Relaxed surfaces of Pt3Al2Pd2 (Ibam)

Miller indices refer to the conventional cell with roughly a = 6.3 Å, b = 12.0 Å, c = 5.5 Å. A slab's termination, or an adsorbate's site, needn't be the most stable one. Unless it was free, the lattice is the bulk crystal's, which may come from another functional.

A (110) slab (8 Al, 8 Pd and 12 Pt atoms), relaxed in r2SCAN:
28
Lattice="5.5182 0 0 2.7591 6.8137 0 0 0 24.5867" pbc="T T F"
Pd 2.759 0.323 7.238
Al 5.518 0.72 7.558
Pd 2.759 5.018 7.972
Pt 1.402 2.639 8.318
Pt 4.116 2.639 8.318
Al 5.518 4.775 8.542
Pt 4.145 6.784 9.55
Pt 6.891 6.784 9.55
Al 2.759 2.086 10.318
Pt 4.152 4.31 10.772
Pt 6.885 4.31 10.772
Pd 5.518 1.882 10.964
Al 2.759 6.178 11.726
Pd 2.759 0.048 11.912
Pd 2.759 2.819 12.674
Al 5.518 3.503 12.861
Pd 5.518 0.985 13.622
Pt 4.126 5.371 13.815
Pt 6.911 5.371 13.815
Al 2.759 0.781 14.269
Pt 1.386 2.897 15.037
Pt 4.132 2.897 15.037
Al 2.759 4.906 16.044
Pt 1.402 0.228 16.269
Pt 4.116 0.228 16.269
Pd 5.518 4.663 16.614
Al 5.518 2.147 17.028
Pd 2.759 2.544 17.348

A (130) slab (16 Al, 16 Pd and 24 Pt atoms), relaxed in r2SCAN:
56
Lattice="5.5182 0 0 2.7591 11.1608 0 0 0 27.185" pbc="T T F"
Pd 2.936 6.011 7.291
Pt 1.5 3.611 7.405
Pt 4.211 3.481 7.595
Al 5.578 5.561 7.696
Al 5.598 1.412 8.074
Pd 5.623 8.073 8.172
Pt 4.206 10.365 8.421
Pt 6.926 10.484 8.488
Al 2.826 8.255 8.698
Pd 2.651 1.582 8.779
Al 2.849 4.07 9.621
Pt 7.002 6.22 9.667
Pt 4.218 6.252 9.696
Pd 5.873 3.262 9.87
Pd 0.17 0.483 10.5
Al 5.635 11.011 10.681
Pt 7 8.896 10.845
Pt 4.212 8.967 10.867
Pd 2.611 2.211 11.53
Al 5.623 6.838 11.648
Pt 4.202 4.425 11.785
Pt 1.464 4.681 11.962
Al 5.548 2.329 12.227
Pd 3.032 6.914 12.272
Pt 4.154 0.28 12.916
Pt 1.41 0.182 12.955
Al 2.739 9.3 13.052
Pd 5.657 8.679 13.276
Pd 5.38 5.755 13.909
Al 2.779 5.134 14.133
Pt 1.349 3.091 14.23
Pt 4.123 2.993 14.269
Pd 2.486 7.52 14.913
Al 2.729 0.944 14.958
Pt 4.055 9.752 15.223
Pt 6.834 10.008 15.4
Al 5.414 7.595 15.537
Pd 5.666 1.062 15.655
Pt 4.036 5.538 16.34
Pt 6.824 5.467 16.318
Al 5.401 3.423 16.504
Pd 2.589 2.79 16.685
Pd 2.404 0.011 17.315
Pt 4.034 8.214 17.518
Pt 6.819 8.182 17.489
Al 2.669 10.364 17.564
Pd 5.626 1.691 18.406
Al 2.692 6.179 18.487
Pt 4.11 3.95 18.697
Pt 1.312 4.069 18.764
Pd 5.413 6.361 19.013
Al 2.679 1.861 19.111
Al 5.459 8.872 19.489
Pt 6.825 10.953 19.59
Pt 4.018 10.823 19.78
Pd 2.582 8.423 19.894

A (112) slab (20 Al, 20 Pd and 30 Pt atoms), relaxed in r2SCAN:
70
Lattice="7.3511 0 0 -0.0347 11.4967 0 0 0 25.9397" pbc="T T F"
Al 3.219 3.572 7.512
Pt 4.678 10.241 7.61
Pt 0.892 4.406 7.655
Pd 5.446 4.615 7.824
Pd 0.057 9.21 7.869
Al 2.037 10.934 7.858
Pt 6.948 0.314 7.963
Pd 4.524 1.545 7.954
Pt 3.136 6.021 8.037
Al 0.614 6.826 8.297
Pt 5.36 7.52 8.421
Pt 1.863 1.777 8.62
Pd 2.643 8.628 8.634
Al 6.754 2.715 8.757
Al 5.747 10.005 9.707
Pd 2.658 4.114 10.03
Pt 7.081 5.17 9.976
Pt 3.419 10.984 9.968
Al 4.613 5.845 10.162
Pt 5.692 1.097 10.419
Pd 0.618 10.994 10.394
Pt 2.087 6.712 10.525
Pd 7.149 8.189 10.583
Al 3.249 1.838 10.83
Pt 0.637 2.512 11.012
Pt 4.401 8.172 11.054
Pd 5.1 3.647 11.286
Al 2.099 9.21 11.319
Al 1.016 4.915 12.108
Pd 5.412 10.481 12.222
Pt 2.438 0.094 12.449
Pt 6.098 5.969 12.393
Al 7.263 0.761 12.653
Pd 3.307 5.895 12.891
Pt 1.036 7.52 12.936
Pt 4.796 1.524 13.004
Pd 2.524 3.149 13.048
Al 5.919 8.282 13.287
Pt 7.085 3.075 13.546
Pt 3.393 8.95 13.491
Pd 0.385 10.06 13.718
Al 4.816 4.129 13.832
Al 3.698 11.331 14.621
Pd 0.731 5.397 14.653
Pt 1.43 0.871 14.886
Pt 5.194 6.532 14.928
Al 2.583 7.205 15.109
Pd 6.034 0.855 15.357
Pt 3.744 2.331 15.415
Pt 0.139 7.946 15.521
Pd 5.179 9.546 15.546
Al 1.219 3.199 15.778
Pd 3.174 4.929 15.909
Pt 6.102 3.873 15.964
Pt 2.378 9.556 15.971
Al 0.05 10.535 16.232
Al 6.428 6.329 17.183
Pd 3.189 0.416 17.306
Pt 3.968 7.266 17.319
Pt 0.471 1.523 17.518
Al 5.217 2.218 17.643
Pt 2.695 3.023 17.903
Pd 1.307 7.499 17.986
Pt 6.234 8.729 17.976
Pd 0.385 4.428 18.116
Al 3.759 9.606 18.082
Pd 5.74 11.33 18.07
Pt 4.939 4.637 18.285
Pt 1.119 10.299 18.329
Al 2.612 5.472 18.428

A (010) slab (16 Al, 16 Pd and 24 Pt atoms), relaxed in r2SCAN:
56
Lattice="5.5182 0 0 0 12.501 0 0 0 26.3893" pbc="T T F"
Pt 1.38 0 7.284
Pt 4.139 0 7.284
Pd 2.759 2.183 8.158
Pd 0 10.318 8.158
Pd 0 4.254 8.337
Pd 2.759 8.247 8.337
Al 0 1.731 8.588
Al 2.759 10.77 8.588
Al 2.759 4.514 8.8
Al 0 7.987 8.8
Pt 1.38 6.25 9.871
Pt 4.139 6.25 9.871
Pt 1.38 0 9.978
Pt 4.139 0 9.978
Pt 1.373 3.06 10.414
Pt 4.145 3.06 10.414
Pt 1.386 9.441 10.414
Pt 4.132 9.441 10.414
Al 0 4.78 11.648
Al 2.759 7.721 11.648
Al 2.759 1.435 11.7
Al 0 11.066 11.7
Pd 2.759 5.288 12.145
Pd 0 7.212 12.145
Pd 0 0.994 12.167
Pd 2.759 11.507 12.167
Pt 1.38 3.138 13.195
Pt 4.139 3.138 13.195
Pt 1.38 9.363 13.195
Pt 4.139 9.363 13.195
Pd 2.759 0.994 14.223
Pd 0 5.288 14.244
Pd 2.759 7.212 14.244
Pd 0 11.507 14.223
Al 0 1.435 14.689
Al 2.759 4.78 14.741
Al 0 7.721 14.741
Al 2.759 11.066 14.689
Pt 1.386 3.06 15.975
Pt 4.132 3.06 15.975
Pt 1.373 9.441 15.975
Pt 4.145 9.441 15.975
Pt 1.38 0 16.412
Pt 4.139 0 16.412
Pt 1.38 6.25 16.518
Pt 4.139 6.25 16.518
Al 0 4.514 17.589
Al 2.759 7.987 17.589
Al 2.759 1.731 17.801
Al 0 10.77 17.801
Pd 2.759 4.254 18.053
Pd 0 8.247 18.053
Pd 0 2.183 18.231
Pd 2.759 10.318 18.231
Pt 1.38 0 19.105
Pt 4.139 0 19.105

A (101) slab (12 Al, 12 Pd and 18 Pt atoms), relaxed in r2SCAN:
42
Lattice="7.3511 0 0 -2.6226 6.8674 0 0 0 25.393" pbc="T T F"
Pt 2.104 3.186 7.432
Pd 4.44 4.648 7.355
Pt 4.335 1.525 7.494
Al -0.425 2.299 7.634
Pt -0.196 4.741 7.596
Al 2.108 5.816 7.559
Pd 1.53 0.575 7.895
Pd 6.306 0.351 9.043
Al -1.759 5.557 9.465
Al 3.118 1.953 9.592
Pt 5.408 2.998 9.62
Pt 3.072 4.568 9.696
Pt 0.762 6.254 9.656
Pd 0.817 3.028 9.86
Pd 1.801 0.902 11.449
Pt 4.547 0.897 11.636
Al -0.555 1.952 11.629
Pt -0.829 4.567 11.594
Pt 4.265 6.227 11.557
Al 1.706 5.235 11.745
Pd 3.675 3.558 12.171
Pd 1.054 3.309 13.222
Al 3.023 1.633 13.648
Pt 0.463 0.64 13.836
Pt 5.557 2.3 13.799
Al 5.283 4.915 13.764
Pt 0.182 5.971 13.757
Pd 2.928 5.965 13.944
Pd 3.912 3.839 15.533
Pt 3.966 0.613 15.737
Pt 1.656 2.299 15.697
Pt -0.679 3.87 15.773
Al 1.611 4.914 15.801
Al 6.488 1.31 15.928
Pd -1.578 6.516 16.35
Pd 3.198 6.293 17.498
Al 2.62 1.052 17.834
Pt 4.924 2.126 17.797
Al 5.154 4.568 17.759
Pt 0.394 5.342 17.899
Pd 0.288 2.219 18.038
Pt 2.625 3.681 17.961

A (011) slab (24 Al, 24 Pd and 36 Pt atoms), relaxed in r2SCAN:
84
Lattice="6.2505 0 0 0 13.3074 0 0 0 29.3442" pbc="T T F"
Pt 0.022 0.404 7.282
Al 4.607 11.809 7.93
Al 1.431 4.978 8.045
Pd 2.188 12.304 8.139
Pt 6.078 2.977 8.228
Pt 3.009 9.737 8.306
Pt 3.304 3.468 8.44
Pd 5.393 5.607 8.386
Pt 0.101 10.128 8.411
Pd 1.072 7.593 8.77
Pd 4.128 0.875 8.897
Al 1.697 1.439 8.929
Al 4.819 8.067 8.934
Pt 3.082 6.055 9.557
Pt 0.018 12.672 9.709
Al 1.642 10.725 10.285
Al 4.736 4.054 10.366
Pd 0.91 4.531 10.525
Pd 4.073 11.154 10.477
Pt 0.038 1.916 10.801
Pt 3.132 8.524 10.765
Pt 3.05 2.321 11.002
Pt 6.234 8.973 10.963
Pd 5.184 6.415 11.351
Pd 2.143 12.998 11.445
Al 4.568 0.206 11.525
Al 1.406 6.847 11.495
Pt 3.04 4.907 12.174
Pt 6.176 11.546 12.172
Al 1.463 2.939 12.827
Al 4.6 9.565 12.775
Pd 5.286 3.467 12.901
Pd 2.182 10.12 12.857
Pt 6.222 0.819 13.315
Pt 3.061 7.47 13.303
Pt 3.177 1.228 13.526
Pt 0.039 7.853 13.498
Pd 0.981 5.219 13.985
Al 4.792 5.775 14.017
Pd 4.112 11.872 13.951
Al 1.686 12.41 14.022
Pt 3.242 3.804 14.689
Pt 0.116 10.436 14.655
Al 4.811 1.83 15.322
Al 1.667 8.465 15.327
Pd 0.987 2.368 15.393
Pd 4.107 9.021 15.359
Pt 3.164 6.387 15.846
Pt 0.051 13.012 15.818
Pt 3.097 0.114 16.029
Pt 6.187 6.77 16.041
Pd 2.161 10.774 16.443
Pd 5.308 4.12 16.487
Al 4.588 11.301 16.517
Al 1.474 4.675 16.57
Pt 3.051 2.695 17.172
Pt 6.165 9.333 17.17
Al 1.443 0.727 17.819
Al 4.531 7.394 17.85
Pd 5.268 1.243 17.9
Pd 2.059 7.826 17.993
Pt 6.176 11.919 18.343
Pt 3.108 5.268 18.381
Pt 3.163 12.324 18.543
Pt 0.007 5.717 18.579
Pd 4.035 9.709 18.819
Pd 0.948 3.086 18.867
Al 1.611 10.187 18.978
Al 4.767 3.515 19.059
Pt 3.143 1.569 19.635
Pt 6.207 8.185 19.787
Pd 1.003 0.058 20.447
Al 1.694 6.173 20.41
Al 4.822 12.801 20.415
Pd 4.197 6.647 20.575
Pt 3.227 4.112 20.933
Pt 0.179 10.773 20.904
Pt 6.134 4.504 21.038
Pd 2.268 8.633 20.959
Pt 2.953 11.263 21.116
Pd 5.313 1.936 21.205
Al 4.556 9.262 21.299
Al 1.482 2.431 21.415
Pt 3.147 0.529 22.062

A (141) slab (20 Al, 20 Pd and 30 Pt atoms), relaxed in r2SCAN:
70
Lattice="8.3378 0 0 3.1353 10.2523 0 0 0 25.6329" pbc="T T F"
Pt 1.012 2.584 7.43
Al 5.091 0.058 7.509
Al 1.166 0.086 7.603
Pt 5.233 2.582 7.62
Pd 4.02 5.779 7.617
Pt 8.641 7.874 7.554
Pd 9.546 5.331 7.923
Pd 6.002 8.573 7.878
Pd 2.924 8.295 8.214
Pt 7.321 0.842 8.323
Al 3.048 3.584 8.42
Al 7.327 3.606 8.419
Pt 6.895 6.064 8.412
Pt 3.184 1.049 8.658
Al 4.647 7.037 9.628
Pt 5.119 4.43 9.701
Pt 8.832 9.419 9.803
Al 8.98 6.876 9.874
Pt 4.62 9.627 10.045
Pd 8.846 2.392 10.105
Pd 2.566 5.354 10.34
Pd 5.774 1.876 10.456
Pd 7.571 4.788 10.824
Pt 6.806 7.755 10.785
Pt 3.178 2.784 10.886
Al 3.658 0.168 10.989
Al 7.659 0.267 10.952
Pt 2.698 7.997 11.122
Pt 5.028 6.059 11.959
Al 9.418 3.698 12.19
Pt 1.563 1.01 12.276
Al 5.452 3.633 12.263
Pt 9.263 6.332 12.421
Pd 8.364 9.206 12.528
Pd 7.386 2.101 12.738
Pd 5.12 8.626 12.895
Pd 4.143 1.521 13.105
Pt 3.243 4.395 13.212
Al 3.089 7.029 13.443
Al 7.055 7.094 13.37
Pt 10.943 9.717 13.357
Pt 7.479 4.668 13.674
Pt 1.471 2.73 14.51
Al 5.714 0.307 14.644
Al 1.713 0.208 14.681
Pt 9.329 7.943 14.746
Pt 5.701 2.972 14.848
Pd 4.936 5.939 14.809
Pd 6.733 8.851 15.177
Pd 9.941 5.373 15.293
Pd 3.661 8.335 15.528
Pt 7.887 1.1 15.588
Pt 3.675 1.308 15.83
Al 3.527 3.851 15.759
Pt 7.388 6.297 15.932
Al 7.859 3.691 16.005
Pt 9.323 9.678 16.974
Pt 5.612 4.663 17.221
Al 5.18 7.121 17.214
Al 9.459 7.143 17.213
Pt 5.186 9.885 17.31
Pd 1.245 2.432 17.419
Pd 2.961 5.396 17.71
Pd 6.505 2.154 17.755
Al 8.205 0.389 18.03
Pd 8.487 4.948 18.016
Pt 7.274 8.145 18.013
Al 4.28 0.417 18.124
Pt 3.865 2.853 18.079
Pt 3.157 8.143 18.203

A (211) slab (16 Al, 16 Pd and 24 Pt atoms), relaxed in r2SCAN:
56
Lattice="7.3511 0 0 -0.5515 10.7068 0 0 0 24.7957" pbc="T T F"
Pt 5.254 2.349 7.518
Al 2.83 1.69 7.568
Pt 0.27 0.981 7.914
Pd 3.774 4.681 8.04
Pd 5.532 7.566 7.96
Al 1.434 5.639 8.111
Pt 6.469 4.738 8.416
Pd 4.81 10.226 8.496
Pt 2.073 10.205 8.656
Pd 2.876 7.63 8.8
Al -0.174 9.293 8.788
Pt 1.534 3.283 8.877
Al 6.449 2.507 9.601
Pt 3.873 1.703 9.84
Pt 0.169 6.934 9.775
Al 4.962 6.234 9.875
Pt 2.533 5.407 10.395
Pd 1.043 1.106 10.559
Al 3.63 10.065 10.747
Pd 5.906 8.989 10.894
Pt 4.852 3.985 11.053
Pt 1.279 9.123 11.156
Pd 0.277 4.118 11.269
Al 2.587 3.03 11.487
Pt 3.636 7.65 11.596
Pd 5.827 1.434 11.749
Al 1.134 6.821 12.111
Pt 5.94 6.197 12.243
Pt 2.897 0.587 12.553
Al -0.2 10.67 12.685
Pd 3.009 5.35 13.046
Pt 4.648 9.841 13.2
Al 6.249 3.754 13.309
Pd 1.208 2.666 13.527
Pt -0.345 8.368 13.64
Pt 3.984 2.8 13.742
Pd 2.378 8.502 13.902
Al 4.655 7.426 14.049
Pd 0.442 5.678 14.236
Pt 6.303 1.377 14.4
Al 3.874 0.55 14.92
Pt 4.963 5.081 14.956
Pt 0.764 10.556 15.02
Al 2.387 4.277 15.194
Pt -0.049 3.501 15.919
Al 1.107 8.198 16.008
Pd 5.408 9.861 15.996
Pt 6.212 7.285 16.14
Pd 3.475 7.264 16.3
Pt 2.367 2.046 16.38
Al 0.051 1.145 16.685
Pd 5.062 2.103 16.756
Pd 2.753 9.925 16.836
Pt 1.215 5.803 16.882
Al 6.006 5.094 17.227
Pt 3.582 4.435 17.277
